Relaxed crystal structures

ScInB (P-3m1), relaxed in r2SCAN:
{"group": "P-3m1", "cell": {"a": 3.229, "c": 11.064}, "sites": [["Sc", "2c", 0, 0, 0.1517], ["B", "2d", "1/3", "2/3", -0.001], ["In", "2d", "1/3", "2/3", 0.3836]]}

ScInB (R-3m), relaxed in r2SCAN:
{"group": "R-3m", "cell": {"a": 3.238, "c": 32.618}, "sites": [["Sc", "6c", 0, 0, 0.0515], ["In", "6c", 0, 0, 0.2051], ["B", "6c", 0, 0, 0.3338]]}

ScTlB (R-3m), relaxed in r2SCAN:
{"group": "R-3m", "cell": {"a": 3.274, "c": 32.9}, "sites": [["Sc", "6c", 0, 0, 0.0505], ["Tl", "6c", 0, 0, 0.2064], ["B", "6c", 0, 0, 0.3342]]}

ScTl2B (R-3m), no spin, relaxed in r2SCAN:
{"group": "R-3m", "cell": {"a": 3.28, "c": 52.588}, "sites": [["Sc", "6c", 0, 0, 0.032], ["Tl", "6c", 0, 0, 0.1352], ["Tl", "6c", 0, 0, 0.2528], ["B", "6c", 0, 0, 0.3337]]}

ScHgB (R-3m), relaxed in r2SCAN:
{"group": "R-3m", "cell": {"a": 3.218, "c": 32.176}, "sites": [["Sc", "6c", 0, 0, 0.0527], ["Hg", "6c", 0, 0, 0.2065], ["B", "6c", 0, 0, 0.3339]]}

Sc2HgB3 (R-3m), relaxed in r2SCAN:
{"group": "R-3m", "cell": {"a": 3.175, "c": 53.562}, "sites": [["Sc", "6c", 0, 0, 0.0326], ["Sc", "6c", 0, 0, 0.0972], ["Hg", "6c", 0, 0, 0.1909], ["B", "6c", 0, 0, 0.3333], ["B", "6c", 0, 0, 0.3994], ["B", "6c", 0, 0, 0.2673]]}

Sc2HgB3 (P-3m1), relaxed in r2SCAN:
{"group": "P-3m1", "cell": {"a": 3.177, "c": 17.806}, "sites": [["Sc", "2c", 0, 0, 0.098], ["Sc", "2c", 0, 0, 0.2922], ["Hg", "2d", "1/3", "2/3", 0.428], ["B", "2d", "1/3", "2/3", 0.0001], ["B", "2d", "1/3", "2/3", 0.1984], ["B", "2d", "1/3", "2/3", 0.8012]]}

Sc2AuB3 (P-3m1), relaxed in r2SCAN:
{"group": "P-3m1", "cell": {"a": 3.166, "c": 17.093}, "sites": [["Sc", "2c", 0, 0, 0.1026], ["Sc", "2c", 0, 0, 0.3064], ["Au", "2d", "1/3", "2/3", 0.4324], ["B", "2d", "1/3", "2/3", 0], ["B", "2d", "1/3", "2/3", 0.2064], ["B", "2d", "1/3", "2/3", 0.7932]]}

Sc2Au2B3 (P-3m1), no spin, relaxed in r2SCAN:
{"group": "P-3m1", "cell": {"a": 3.146, "c": 21.553}, "sites": [["Sc", "2c", 0, 0, 0.0816], ["Sc", "2c", 0, 0, 0.244], ["Au", "2d", "1/3", "2/3", 0.3438], ["Au", "2d", "1/3", "2/3", 0.5509], ["B", "2d", "1/3", "2/3", 0], ["B", "2d", "1/3", "2/3", 0.164], ["B", "2d", "1/3", "2/3", 0.836]]}

Sc5Hg2B8 (Immm), relaxed in r2SCAN:
{"group": "Immm", "cell": {"a": 3.172, "b": 3.585, "c": 32}, "sites": [["Sc", "2a", 0, 0, 0], ["Sc", "4j", 0.5, 0, 0.0845], ["Sc", "4i", 0, 0, 0.1666], ["Hg", "4i", 0, 0, 0.2774], ["B", "4i", 0, 0, 0.4718], ["B", "4j", 0.5, 0, 0.4438], ["B", "4j", 0.5, 0, 0.3872], ["B", "4i", 0, 0, 0.3619]]}

Sc12Hg6B18O (P31m), no spin, relaxed in r2SCAN:
{"group": "P31m", "cell": {"a": 5.513, "c": 18.19}, "sites": [["Sc", "3c", 0.3343, 0, 0.098], ["Sc", "3c", 0.3219, 0, 0.2902], ["Sc", "3c", 0.3311, 0, 0.7162], ["Sc", "3c", 0.3338, 0, 0.9057], ["Hg", "3c", 0.6234, 0, 0.4416], ["Hg", "1a", 0, 0, 0.5744], ["Hg", "2b", "1/3", "2/3", 0.5875], ["B", "3c", 0.667, 0, 0.0012], ["B", "3c", 0.6673, 0, 0.1954], ["B", "3c", 0.666, 0, 0.8069], ["B", "1a", 0, 0, 0.0007], ["B", "2b", "1/3", "2/3", 0.0016], ["B", "1a", 0, 0, 0.1888], ["B", "2b", "1/3", "2/3", 0.1971], ["B", "1a", 0, 0, 0.8069], ["B", "2b", "1/3", "2/3", 0.8076], ["O", "1a", 0, 0, 0.3403]]}

Sc5Hg2B8 (R-3m), relaxed in r2SCAN:
{"group": "R-3m", "cell": {"a": 3.168, "c": 64.136}, "sites": [["Sc", "3a", 0, 0, 0], ["Sc", "6c", 0, 0, 0.0547], ["Sc", "6c", 0, 0, 0.1086], ["Hg", "6c", 0, 0, 0.1869], ["B", "6c", 0, 0, 0.3608], ["B", "6c", 0, 0, 0.3059], ["B", "6c", 0, 0, 0.416], ["B", "6c", 0, 0, 0.2508]]}
